Relaxed structures from a DFT study of gaseous Sc(SiH3)Cl2; name: dichloro(silyl)scandium

They can include metastable forms and fragments. An ion may have rearranged or come apart. Learned potentials proposed many of the starting structures.

The neutral form of Sc(SiH3)Cl2 (2 Cl, 3 H, 1 Sc and 1 Si atoms, singlet), relaxed in ωB97X-D3(BJ):
7
pbc="F F F"
Sc 1.152 -0.341 -0.889
Si -0.943 0.268 0.668
H -0.497 0.521 2.071
H -1.676 1.491 0.232
H -1.946 -0.834 0.742
Cl 1.957 1.347 -2.18
Cl 1.953 -2.452 -0.643

The cation of Sc(SiH3)Cl2 (2 Cl, 3 H, 1 Sc and 1 Si atoms, charge +1, doublet), relaxed in ωB97X-D3(BJ):
7
pbc="F F F"
Sc 1.714 0.383 -0.873
Si -0.974 -0.177 0.062
H -0.826 -0.327 1.511
H -0.269 1.067 -0.456
H -2.321 -0.206 -0.514
Cl 2.507 0.936 1.162
Cl 0.17 -1.675 -0.892

The anion of Sc(SiH3)Cl2 (2 Cl, 3 H, 1 Sc and 1 Si atoms, charge -1, doublet), relaxed in ωB97X-D3(BJ):
7
pbc="F F F"
Sc 1.206 -0.086 -1.002
Si -0.944 0.076 0.785
H -1.015 1.294 1.673
H -2.33 0.072 0.184
H -1.065 -1.036 1.799
Cl 2.552 1.864 -1.349
Cl 1.597 -2.184 -2.089

The neutral form of Sc(SiH3)Cl (1 Cl, 3 H, 1 Sc and 1 Si atoms, doublet), relaxed in ωB97X-D3(BJ):
6
pbc="F F F"
Sc 1.569 0.033 -0.877
Si -0.91 -0.173 0.383
H -0.967 -1.194 1.477
H -2.05 -0.539 -0.517
H -1.352 1.098 1.04
Cl 3.711 0.775 -1.507

The cation of Sc(SiH3)Cl (1 Cl, 3 H, 1 Sc and 1 Si atoms, charge +1, singlet), relaxed in ωB97X-D3(BJ):
6
pbc="F F F"
Sc 1.555 -0.674 -0.282
Si -0.625 0.036 0.657
H -1.468 -0.828 1.513
H -0.417 -0.852 -0.682
H -1.323 1.252 0.199
Cl 2.278 1.066 -1.405

The anion of Sc(SiH3)Cl (1 Cl, 3 H, 1 Sc and 1 Si atoms, charge -1, singlet), relaxed in ωB97X-D3(BJ):
6
pbc="F F F"
Sc 1.145 0.299 -1.397
Si -0.645 -0.233 0.703
H -0.247 -1.302 1.698
H -2.03 -0.711 0.321
H -0.992 0.903 1.641
Cl 2.768 1.043 -2.967
